Relaxed surfaces of InAl7N8 (Cm)

Miller indices refer to the conventional cell with roughly a = 10.2 Å, b = 6.4 Å, c = 7.5 Å, beta = 132.7°. A slab's termination, or an adsorbate's site, needn't be the most stable one. Unless it was free, the lattice is the bulk crystal's, which may come from another functional.

A (001) slab (14 Al, 2 In and 16 N atoms), relaxed in RPBE with the first 20 atoms held:
32
Lattice="6.0713 0 0 -2.6957 5.4401 0 0 0 23.6123" pbc="T T F"
In 5.964 0.066 5.869
N 4.229 1.143 5.941
N 0.073 3.722 6.077
Al 1.594 2.778 6.292
Al -1.317 2.71 6.831
Al 0.362 5.417 6.831
N 1.467 1.045 6.906
N 3.091 3.662 6.906
Al 0.858 1.372 8.718
N -0.793 2.397 8.727
Al 2.527 4.062 8.718
N 0.876 5.087 8.727
N 2.297 2.342 9.494
Al 3.925 1.332 9.628
Al -0.549 4.108 9.628
N -2.205 5.135 9.638
N 4.396 1.04 11.506
In 1.665 2.734 11.474
N -0.154 3.863 11.485
Al -2.689 5.436 11.516
Al 2.995 0.026 12.39
Al 4.682 2.745 12.39
N 1.32 0.919 12.505
N 3.138 3.849 12.505
N -0.803 2.384 14.265
N 0.883 5.101 14.265
Al 0.849 1.331 14.375
Al 2.56 4.088 14.375
Al 3.742 1.445 14.847
Al -0.648 4.17 14.859
N 2.233 2.382 15.056
N -2.151 5.102 15.159

A (001) slab with H added as an adsorbate (14 Al, 1 H, 2 In and 16 N atoms, net moment 1 μB), relaxed in RPBE with the first 20 atoms held:
33
Lattice="6.0713 0 0 -2.6957 5.4401 0 0 0 23.6123" pbc="T T F"
N -2.129 5.088 5.944
N 2.256 2.368 6.042
Al 3.766 1.431 6.225
Al -0.624 4.155 6.211
Al 0.876 1.315 6.735
Al 2.586 4.071 6.735
N -0.779 2.37 6.807
N 0.906 5.086 6.807
N 1.337 0.922 8.606
N 3.144 3.833 8.606
Al 3.016 0.012 8.665
Al 4.704 2.733 8.665
N 4.396 1.04 9.606
In 1.665 2.734 9.638
N -0.154 3.863 9.627
Al -2.689 5.436 9.597
Al 3.925 1.332 11.484
Al -0.549 4.108 11.485
N -2.205 5.135 11.474
N 2.297 2.342 11.619
Al 0.839 1.342 12.39
N -0.798 2.385 12.353
Al 2.545 4.092 12.39
N 0.885 5.097 12.354
N 1.439 1.041 14.199
Al -1.328 2.741 14.204
N 3.081 3.688 14.199
Al 0.33 5.413 14.204
Al 1.564 2.797 14.744
N 0.043 3.74 14.983
N 4.315 1.09 15.094
In -2.597 5.379 15.588
H 3.938 1.324 16.021

A (001) slab with H added as an adsorbate (14 Al, 1 H, 2 In and 16 N atoms, net moment 0.8 μB), relaxed in RPBE with the first 20 atoms held:
33
Lattice="6.0713 0 0 -2.6957 5.4401 0 0 0 23.6123" pbc="T T F"
In 5.964 0.066 5.869
N 4.229 1.143 5.941
N 0.073 3.722 6.077
Al 1.594 2.778 6.292
Al -1.317 2.71 6.831
Al 0.362 5.417 6.831
N 1.467 1.045 6.906
N 3.091 3.662 6.906
Al 0.858 1.372 8.718
N -0.793 2.397 8.727
Al 2.527 4.062 8.718
N 0.876 5.087 8.727
N 2.297 2.342 9.494
Al 3.925 1.332 9.628
Al -0.549 4.108 9.628
N -2.205 5.135 9.638
N 4.396 1.04 11.506
In 1.665 2.734 11.474
N -0.154 3.863 11.485
Al -2.689 5.436 11.516
Al 2.998 0.01 12.405
Al 4.698 2.749 12.405
N 1.319 0.907 12.523
N 3.148 3.856 12.523
Al 0.851 1.376 14.322
N -0.805 2.386 14.263
Al 2.52 4.066 14.322
N 0.88 5.101 14.263
Al 3.745 1.444 14.833
N 2.231 2.383 15.052
Al -0.48 4.065 15.188
N -2.147 5.1 15.179
H -2.365 5.234 16.175

A (001) slab (14 Al, 2 In and 16 N atoms), relaxed in RPBE with the first 20 atoms held:
32
Lattice="6.0713 0 0 -2.6957 5.4401 0 0 0 23.6123" pbc="T T F"
N -2.129 5.088 5.944
N 2.256 2.368 6.042
Al 3.766 1.431 6.225
Al -0.624 4.155 6.211
Al 0.876 1.315 6.735
Al 2.586 4.071 6.735
N -0.779 2.37 6.807
N 0.906 5.086 6.807
N 1.337 0.922 8.606
N 3.144 3.833 8.606
Al 3.016 0.012 8.665
Al 4.704 2.733 8.665
N 4.396 1.04 9.606
In 1.665 2.734 9.638
N -0.154 3.863 9.627
Al -2.689 5.436 9.597
Al 3.925 1.332 11.484
Al -0.549 4.108 11.485
N -2.205 5.135 11.474
N 2.297 2.342 11.619
N -0.798 2.395 12.349
N 0.876 5.092 12.349
Al 0.831 1.358 12.361
Al 2.527 4.092 12.361
N 1.456 1.046 14.175
N 3.084 3.671 14.175
Al -1.327 2.717 14.253
Al 0.351 5.423 14.253
Al 1.585 2.784 14.776
N 0.064 3.727 15.004
N 4.221 1.148 15.135
In 5.957 0.071 15.219

A (001) slab (14 Al, 2 In and 16 N atoms), relaxed in r2SCAN with the first 16 atoms held:
32
Lattice="5.9738 0 0 -2.6427 5.3575 0 0 0 23.4779" pbc="T T F"
Al 0.849 1.351 9.927
N -0.777 2.362 9.936
Al 2.495 3.998 9.927
N 0.869 5.009 9.936
N 2.262 2.308 10.697
Al 3.866 1.311 10.824
Al -0.533 4.046 10.825
N -2.163 5.059 10.834
In 1.645 2.692 12.643
N 4.325 1.025 12.676
N -0.141 3.802 12.655
Al -2.636 5.353 12.686
Al 2.967 0.011 13.602
Al 4.634 2.692 13.602
N 1.317 0.913 13.658
N 3.095 3.773 13.658
In 5.887 0.054 7.113
N 4.174 1.119 7.199
N 0.078 3.666 7.322
Al 1.582 2.73 7.514
N 1.444 1.032 8.143
Al -1.292 2.669 8.068
N 3.045 3.606 8.143
Al 0.366 5.336 8.068
N -0.766 2.337 15.43
N 0.897 5.011 15.43
Al 0.861 1.298 15.503
Al 2.548 4.011 15.503
Al 3.717 1.403 16.026
Al -0.597 4.085 16.039
N 2.225 2.331 16.184
N -2.084 5.01 16.277

A (010) slab (28 Al, 4 In and 32 N atoms), relaxed in r2SCAN:
64
Lattice="7.452 0 0 -0.5666 7.4524 0 0 0 26.9937" pbc="T T F"
N 4.424 3.618 7.092
N -0.261 3.928 7.213
Al 5.9 2.613 7.263
Al 5.694 4.904 7.342
Al 3.35 3.627 8.586
In 0.278 0.08 8.65
N 6.515 1.727 8.708
Al 0.495 3.206 8.735
N 5.547 6.081 8.713
N 2.069 2.264 8.885
N 2.584 5.326 8.938
Al 3.812 6.595 9.101
N 4.672 3.499 10.098
Al 5.482 1.829 10.282
Al 5.901 4.919 10.31
N 4.173 0.455 10.373
Al 2.408 1.217 10.362
N 0.162 4.166 10.373
Al 1.474 5.543 10.391
N 0.636 7.211 10.459
In 3.473 3.703 11.822
N 6.517 1.639 11.885
Al 0.369 3.051 11.906
N 5.582 5.997 11.884
Al -0.537 7.424 11.923
N 2.028 2.157 11.959
N 2.5 5.549 11.973
Al 3.855 6.854 11.978
N 0.602 7.226 13.41
N 4.171 0.437 13.535
Al 2.411 1.19 13.518
Al 5.465 1.842 13.487
N 0.161 4.163 13.459
Al 5.854 4.917 13.476
Al 1.456 5.568 13.507
N 4.612 3.499 13.584
N 6.509 1.823 15.021
Al 0.412 3.128 15.016
N 5.47 5.883 15.034
N 2.139 2.271 15.11
Al 3.472 3.697 15.07
N 2.508 5.365 15.109
Al 3.812 6.778 15.088
In -0.536 7.43 15.172
N 4.645 3.484 16.535
N 4.172 0.439 16.621
Al 5.483 1.817 16.603
N 0.164 4.181 16.621
Al 5.851 4.943 16.632
Al 2.458 1.192 16.683
Al 1.473 5.555 16.712
N 0.662 7.225 16.896
Al 0.369 2.869 17.893
N 6.593 1.6 18.056
N 5.512 5.991 18.109
N 2.105 2.355 18.281
In 3.721 3.806 18.343
N 2.506 5.454 18.286
Al 3.938 6.933 18.259
Al 6.793 7.353 18.408
Al 2.252 1.178 19.652
Al 1.891 6.339 19.731
N 3.748 0.201 19.781
N 0.415 7.345 19.902

A (001) slab (21 Al, 3 In and 24 N atoms), relaxed in r2SCAN with the first 23 atoms held:
48
Lattice="5.9738 0 0 -2.6427 5.3575 0 0 0 28.9514" pbc="T T F"
Al 3.866 1.311 10.824
Al -0.533 4.046 10.825
N -2.163 5.059 10.834
In 1.645 2.692 12.643
N 4.325 1.025 12.676
N -0.141 3.802 12.655
Al -2.636 5.353 12.686
Al 2.967 0.011 13.602
Al 4.634 2.692 13.602
N 1.317 0.913 13.658
N 3.095 3.773 13.658
Al 0.815 1.328 15.401
N -0.81 2.339 15.41
Al 2.501 4.039 15.401
N 0.875 5.049 15.41
N -2.06 4.995 16.171
Al 3.761 1.376 16.298
N 2.132 2.389 16.308
Al -0.456 3.998 16.298
In 5.939 0.021 18.117
N 4.153 1.132 18.128
N 0.003 3.713 18.149
Al 1.659 2.683 18.159
In 5.867 0.066 7.111
N 4.155 1.131 7.221
N 0.073 3.669 7.349
Al 1.577 2.734 7.552
Al -1.305 2.681 8.086
Al 0.35 5.342 8.086
N 1.423 1.028 8.159
N 3.038 3.626 8.159
Al 0.813 1.338 9.945
Al 2.491 4.037 9.945
N -0.788 2.361 9.962
N 0.865 5.019 9.962
N 2.251 2.315 10.658
Al 2.934 0.034 19.026
Al 4.599 2.711 19.026
N 1.414 1.122 19.139
N 2.951 3.593 19.139
N -0.804 2.355 20.869
N 0.863 5.037 20.869
Al 0.846 1.358 20.979
Al 2.487 3.998 20.979
Al 3.674 1.43 21.477
Al -0.629 4.105 21.467
N -2.12 5.033 21.647
N 2.189 2.353 21.75
